Relaxed structures: Fm-3m Ni(100) on Fm-3m Au(111)

6 cells of Ni(100) on 5 of Au(111), with [01-1] along [1-21]; the film is strained by +2.6% and −1.2% in the plane and −0.8% along its normal. The learned potential PET-MAD placed the film on the substrate, for up to three pairs of terminations. DFT then relaxed up to 6 Å on each side of the interface, with the rest of the substrate held and the rest of the film rigid, and the same atoms of each slab alone.

The interface (Au25Ni42), relaxed in r2SCAN+rVV10:
67
Lattice="0 5.0357 0 -7.2684 -2.5178 0 0 0 35.84" pbc="T T F"
Au -7.267 -0.842 6.912
Au -4.36 -0.842 6.912
Au -5.813 1.676 6.912
Au -2.906 1.676 6.912
Au -1.452 4.194 6.912
Au -5.814 -0.004 9.34
Au -2.907 -0.004 9.34
Au -4.361 2.514 9.34
Au -1.454 2.514 9.34
Au 0 5.032 9.34
Au -5.815 -1.679 11.711
Au -4.361 0.839 11.711
Au -1.454 0.839 11.711
Au -2.907 3.357 11.711
Au 0 3.357 11.711
Au -7.231 -0.855 14.075
Au -4.335 -0.828 14.075
Au -5.824 1.663 14.072
Au -2.896 1.662 14.067
Au -1.448 4.21 14.074
Au -4.399 2.534 16.372
Au -1.417 2.534 16.361
Au -5.744 0.018 16.499
Au -0.061 0.016 16.516
Au -2.899 0.016 16.57
Ni -6.501 -1.253 18.634
Ni -4.094 -1.239 18.604
Ni -1.648 1.25 18.592
Ni -6.509 1.267 18.634
Ni -4.097 1.25 18.596
Ni -1.654 3.799 18.6
Ni -5.296 0.006 20.313
Ni -2.872 0.007 20.302
Ni -0.449 0.008 20.312
Ni -5.285 2.524 20.299
Ni -2.87 2.522 20.27
Ni -0.458 2.523 20.295
Ni -6.506 -1.252 22.028
Ni -4.079 -1.255 22.024
Ni -6.506 1.265 22.027
Ni -4.081 1.269 22.024
Ni -1.664 1.269 22.025
Ni -1.662 3.78 22.023
Ni -5.294 0.007 23.745
Ni -2.872 0.007 23.745
Ni -0.449 0.007 23.745
Ni -5.294 2.524 23.745
Ni -2.872 2.524 23.745
Ni -0.449 2.524 23.745
Ni -6.506 -1.252 25.466
Ni -4.083 -1.252 25.466
Ni -6.506 1.266 25.466
Ni -4.083 1.266 25.466
Ni -1.66 1.266 25.466
Ni -1.66 3.783 25.466
Ni -5.294 0.007 27.187
Ni -2.872 0.007 27.187
Ni -0.449 0.007 27.187
Ni -5.294 2.524 27.187
Ni -2.872 2.524 27.187
Ni -0.449 2.524 27.187
Ni -6.506 -1.252 28.908
Ni -4.083 -1.252 28.908
Ni -6.506 1.266 28.908
Ni -4.083 1.266 28.908
Ni -1.66 1.266 28.908
Ni -1.66 3.783 28.908

The strained slab of Fm-3m Ni(100) alone (Ni42), relaxed in r2SCAN+rVV10:
42
Lattice="0 5.0357 0 -7.2684 -2.5178 0 0 0 24" pbc="T T F"
Ni -6.506 -1.252 6.896
Ni -4.083 -1.252 6.896
Ni -6.506 1.266 6.896
Ni -4.083 1.266 6.896
Ni -1.66 1.266 6.896
Ni -1.66 3.783 6.896
Ni -5.294 0.007 8.547
Ni -2.872 0.007 8.547
Ni -0.449 0.007 8.547
Ni -5.294 2.524 8.547
Ni -2.872 2.524 8.547
Ni -0.449 2.524 8.547
Ni -6.506 -1.252 10.284
Ni -4.083 -1.252 10.284
Ni -6.506 1.266 10.284
Ni -4.083 1.266 10.284
Ni -1.66 1.266 10.284
Ni -1.66 3.783 10.284
Ni -5.294 0.007 12
Ni -2.872 0.007 12
Ni -0.449 0.007 12
Ni -5.294 2.524 12
Ni -2.872 2.524 12
Ni -0.449 2.524 12
Ni -6.506 -1.252 13.721
Ni -4.083 -1.252 13.721
Ni -6.506 1.266 13.721
Ni -4.083 1.266 13.721
Ni -1.66 1.266 13.721
Ni -1.66 3.783 13.721
Ni -5.294 0.007 15.442
Ni -2.872 0.007 15.442
Ni -0.449 0.007 15.442
Ni -5.294 2.524 15.442
Ni -2.872 2.524 15.442
Ni -0.449 2.524 15.442
Ni -6.506 -1.252 17.163
Ni -4.083 -1.252 17.163
Ni -6.506 1.266 17.163
Ni -4.083 1.266 17.163
Ni -1.66 1.266 17.163
Ni -1.66 3.783 17.163
